Crystal record: BaH4O2BrCl (Cm)

This crystal was modelled from SrH4O2Br2 (C2/m; itself a constructed crystal) by replacing 50% of the Br by Cl in an ordered pattern, then replacing Sr by Ba.

Structure relaxed by PBEsol in our DFT code. Relaxed separately: the hybrid HSE06 (VASP) and the machine-learned potential MACE-MPA-0.

Computing times, on virtual CPUs of a shared AMD EPYC server
Method | k-points | One run
PBEsol (our DFT code) | 4×4×6 | 47 s on 1 CPU
MS1 (VASP) | 4×4×6 | not given
HSE06 (VASP) | 3×3×4 | not given
MACE-MPA-0 | n/a | under 1 s on 1 CPU
One run is the wall time to compute the 9-atom cell from scratch, at fixed geometry with those k-points, plus any analysis of its bands, orbitals and charges, which differs between methods. Semilocal runs correct the energies, forces and stresses of HSE06 (VASP) for a coarse k-mesh, and a single run's time leaves them out.

An atom moved by 0.8 Å as the cell relaxed, so its bonds may not be those that it was built with. The cell's proportions changed by 37% as it relaxed. The relaxed crystal lies within 0.1 Å of the higher symmetry Imm2. In a test of crystals so near a higher symmetry, about one in twenty had stopped over 1 meV per atom short of its minimum. The formation energy's elemental references include the Br2 molecule. The HSE06 k-mesh is coarse, which can put its gap about 0.05 eV off.

The crystal is monoclinic, Cm (No. 8), with a = 10.045 Å, b = 9.442 Å, c = 4.806 Å, β = 118.2°. Its sites are H 4b (0.4163, 0.157, 0.915), 4b (0.0930, 0.341, 0.094); O 4b (0.0040, 0.278, 0.004); Cl 2a (0.7677, 0, 0.271); Br 2a (0.2235, 0, 0.721); Ba 2a (0.9823, 0, 0.983).

Band gap (eV): PBEsol gives 4.99, HSE06 gives 6.12
Formation energy (eV/atom): PBEsol gives −1.535, HSE06 gives −1.568, MACE-MPA-0 gives −1.620
Volume per atom (Å³): PBEsol gives 22.32, HSE06 gives 23.25, MACE-MPA-0 gives 22.84
Mean static permittivity: PBEsol gives 4.6

In PBEsol the gap is nearly direct; the valence edge is mainly Br p. r2SCAN in our DFT code has no result, as its relaxation didn't settle in 14 steps. The hybrid HSE06 in our DFT code has no result, as its relaxation didn't settle in 14 steps.

At 0 K, PBEsol finds almost no stiffness against one strain, though PBEsol in the program VASP finds no imaginary vibration at the zone centre.